Relaxed structures: GaAs0.3125Sb0.6875/In0.25Al0.75As on In0.35Ga0.65As(001)

Each layer is strained to the substrate's lattice, and an alloy is one quasirandom cell.

Bulk GaAs0.3125Sb0.6875, strained in its (001) plane (5 As, 16 Ga and 11 Sb atoms), relaxed in r2SCAN+rVV10:
32
Lattice="8.2067 0 0 0 8.2067 0 0 0 12.2188" pbc="T T T"
Ga 4.105 4.101 0.808
Ga 8.205 4.115 0.781
Ga 3.988 0.002 0.879
Ga 0.11 8.192 0.857
Sb 2.035 4.112 2.359
Sb 6.172 4.122 2.368
As 2.033 8.184 2.379
Sb 6.168 8.193 2.368
Ga 1.969 1.96 3.818
Ga 6.26 2.064 3.926
Ga 2.045 6.229 3.897
Ga 6.156 6.146 3.999
As 0.045 2.054 5.344
Sb 4.079 2.053 5.346
As 4.069 6.148 5.345
As 0.03 6.156 5.344
Ga 0.008 0 6.71
Ga 0.093 4.11 6.775
Ga 4.103 8.108 6.789
Ga 4.001 4.194 6.852
As 2.031 4.125 8.31
Sb 6.166 4.122 8.336
Sb 2.036 8.196 8.325
Sb 6.176 8.192 8.322
Ga 2.051 2.155 9.79
Ga 2.036 6.061 9.813
Ga 6.151 2.037 9.908
Ga 6.166 6.174 9.933
Sb 0.036 2.045 11.451
Sb 4.063 2.047 11.454
Sb 0.038 6.163 11.455
Sb 4.062 6.161 11.458

A superlattice of the two layers (17 Al, 33 As, 24 Ga, 7 In and 15 Sb atoms), relaxed in r2SCAN:
96
Lattice="8.2067 0 0 0 8.2067 0 0 0 35.5305" pbc="T T T"
Ga 8.169 4.127 0.745
Ga 4.137 4.096 0.84
Ga 4.057 0.003 0.915
Ga 0.035 8.182 0.861
Sb 2.016 4.111 2.323
As 2.023 8.18 2.332
Sb 6.189 4.124 2.415
Sb 6.174 8.191 2.461
Ga 1.963 1.956 3.793
Ga 2.039 6.227 3.875
Ga 6.27 2.077 3.979
Ga 6.16 6.134 4.053
As 0.067 2.054 5.367
Sb 4.063 2.054 5.354
As 4.052 6.143 5.36
As 0.047 6.153 5.369
Ga 0.02 8.205 6.733
Ga 0.103 4.108 6.802
Ga 4.093 8.108 6.802
Ga 3.994 4.189 6.871
As 2.034 4.123 8.341
Sb 6.176 8.192 8.334
Sb 6.166 4.119 8.359
Sb 2.038 8.196 8.355
Ga 2.049 2.156 9.819
Ga 2.037 6.06 9.839
Ga 6.156 2.03 9.936
Ga 6.172 6.178 9.959
Sb 0.042 2.047 11.491
Sb 4.059 2.039 11.477
Sb 0.046 6.16 11.489
Sb 4.061 6.17 11.479
Ga 4.101 4.103 13.032
Ga 3.973 0.001 13.133
Ga 0.003 4.118 13.052
Ga 0.129 8.189 13.115
Sb 2.06 4.117 14.62
Sb 6.148 4.125 14.603
Sb 6.168 8.191 14.588
As 2.036 8.187 14.674
Ga 1.993 1.982 16.111
Ga 6.24 2.056 16.14
Ga 2.069 6.215 16.195
Ga 6.136 6.158 16.221
Sb 4.119 2.031 17.644
As 0.007 2.132 17.558
As 8.199 6.082 17.561
As 4.114 6.179 17.659
Al 8.187 4.111 19.031
In 8.159 0.002 19.072
Al 4.123 4.201 19.126
Al 4.148 8.112 19.173
As 2.027 4.125 20.397
As 6.178 4.113 20.543
As 2.124 8.189 20.501
As 6.083 8.199 20.679
In 2.064 2.079 22.02
Al 6.142 2.077 22.019
Al 6.164 6.13 22.011
In 2.036 6.131 22.06
As 4.203 2.065 23.533
As 8.108 2.056 23.515
As 4.221 6.14 23.503
As 8.083 6.15 23.527
Al 4.147 4.117 24.886
Al 8.156 4.109 24.899
Al 4.15 8.19 24.884
Al 8.158 8.2 24.896
As 2.061 4.197 26.19
As 2.054 8.113 26.212
As 6.151 0.003 26.344
As 6.137 4.1 26.323
In 2.075 2.066 27.716
Al 6.138 2.066 27.712
Al 2.069 6.138 27.698
Al 6.141 6.14 27.706
As 8.094 2.151 29.148
As 8.195 6.053 29.052
As 4.121 6.15 29.134
As 4.223 2.054 29.228
Al 4.157 4.121 30.577
Al 8.146 4.126 30.582
Al 4.156 8.188 30.561
In 8.146 8.181 30.576
As 2.05 4.103 31.839
As 2.155 0.003 31.923
As 6.145 4.121 32.092
As 6.041 8.192 32.142
Al 6.131 2.046 33.509
In 2.067 2.074 33.476
In 2.087 6.134 33.467
Al 6.122 6.162 33.527
As 8.131 6.184 34.932
As 4.183 2.043 35.016
As 8.12 2.025 34.967
As 4.181 6.16 35.032
